Relaxed crystal structures

Sb(SeO3)F (P21/m), relaxed in r2SCAN+D4:
{"group": "P2_1/m", "cell": {"a": 4.474, "b": 6.856, "c": 6.58, "beta": 100.49}, "sites": [["Sb", "2e", 0.1469, 0.25, 0.3427], ["Se", "2e", 0.8198, 0.25, 0.841], ["O", "2e", 0.1435, 0.25, 0.0333], ["O", "4f", 0.0904, 0.5665, 0.3094], ["F", "2e", 0.7011, 0.25, 0.271]]}

SbOF (P21/m), relaxed in r2SCAN+D4:
{"group": "P2_1/m", "cell": {"a": 4.998, "b": 4.089, "c": 5.645, "beta": 116.29}, "sites": [["Sb", "2e", 0.1118, 0.25, 0.2608], ["O", "2e", 0.9031, 0.25, 0.8656], ["F", "2e", 0.5177, 0.25, 0.2902]]}

SbOF (R3), relaxed in r2SCAN+D4:
{"group": "R3", "cell": {"a": 11.746, "c": 4.379}, "sites": [["Sb", "9b", 0.2023, 0.1327, 0], ["O", "9b", 0.1107, 0.9432, -0.0168], ["F", "9b", 0.185, 0.1228, 0.4696]]}

SbOF (R3), relaxed in PBE+D3:
{"group": "R3", "cell": {"a": 11.764, "c": 4.454}, "sites": [["Sb", "9b", 0.2044, 0.1327, 0], ["O", "9b", 0.1121, 0.9411, 0.9842], ["F", "9b", 0.1942, 0.1308, 0.4697]]}

SbOF (P21/c), relaxed in r2SCAN+D4:
{"group": "P2_1/c", "cell": {"a": 6.894, "b": 5.545, "c": 5.334, "beta": 99.64}, "sites": [["Sb", "4e", 0.2666, 0.0336, 0.7226], ["O", "4e", 0.3432, 0.1643, 1.067], ["F", "4e", 0.9952, 0.1463, 0.7101]]}

SbOF (Ama2), relaxed in r2SCAN+D4:
{"group": "Ama2", "cell": {"a": 5.724, "b": 4.851, "c": 7.156}, "sites": [["Sb", "4b", 0.25, 0.2125, 0], ["O", "4a", 0, 0, 0.1166], ["F", "4b", 0.25, 0.4115, 0.2904]]}

SbOF (P212121), relaxed in r2SCAN+D4:
{"group": "P2_12_12_1", "cell": {"a": 5.349, "b": 4.65, "c": 8.042}, "sites": [["Sb", "4a", 0.7947, -0.0476, 0.1596], ["O", "4a", 0.8718, 0.283, 0.3006], ["F", "4a", -0.0568, 0.151, 0.9639]]}

SbOF (Pca21), relaxed in r2SCAN+D4:
{"group": "Pca2_1", "cell": {"a": 5.128, "b": 6.999, "c": 5.295}, "sites": [["Sb", "4a", 0.0452, 0.2872, 0], ["O", "4a", 0.1602, 0.4178, 0.3216], ["F", "4a", 0.3213, 0.1002, 0.1232]]}

SbOF (Aem2), relaxed in r2SCAN+D4:
{"group": "Aem2", "cell": {"a": 6.303, "b": 5.48, "c": 5.953}, "sites": [["Sb", "4c", 0.1904, 0.25, 0], ["O", "4a", 0, 0, 0.1295], ["F", "4c", 0.3285, 0.25, 0.3016]]}

SbOF (P21/c), relaxed in r2SCAN+D4:
{"group": "P2_1/c", "cell": {"a": 7.325, "b": 4.788, "c": 5.599, "beta": 80.19}, "sites": [["Sb", "4e", 0.2876, 0.0392, 0.2153], ["O", "4e", 0.4181, 0.1819, 0.8903], ["F", "4e", 0.1138, 0.3489, 0.1613]]}

SbAsO2F2 (P-1), relaxed in r2SCAN+D4:
{"group": "P-1", "cell": {"a": 7.496, "b": 4.767, "c": 5.471, "alpha": 91.26, "beta": 107.53, "gamma": 87.61}, "sites": [["Sb", "2i", 0.2801, 0.0218, 0.7368], ["As", "2i", 0.2794, 0.4053, 0.2539], ["O", "2i", 0.4069, 0.1774, 0.0918], ["O", "2i", 0.4035, 0.2902, 0.5678], ["F", "2i", 0.0938, 0.3283, 0.7314], ["F", "2i", 0.1031, 0.1527, 0.2253]]}

SbOF (P21/c), relaxed in PBE+D3:
{"group": "P2_1/c", "cell": {"a": 7.347, "b": 4.845, "c": 5.725, "beta": 103.42}, "sites": [["Sb", "4e", 0.2865, 0.0449, 0.7711], ["O", "4e", 0.4239, 0.1844, 0.1048], ["F", "4e", 1.1173, 0.3712, 0.8123]]}

SbOF (Pbcm), relaxed in r2SCAN+D4:
{"group": "Pbcm", "cell": {"a": 7.024, "b": 5.276, "c": 5.484}, "sites": [["Sb", "4d", 0.2903, 0.0581, 0.25], ["O", "4c", 0.4345, 0.25, 0], ["F", "4d", 0.1115, 0.351, 0.25]]}
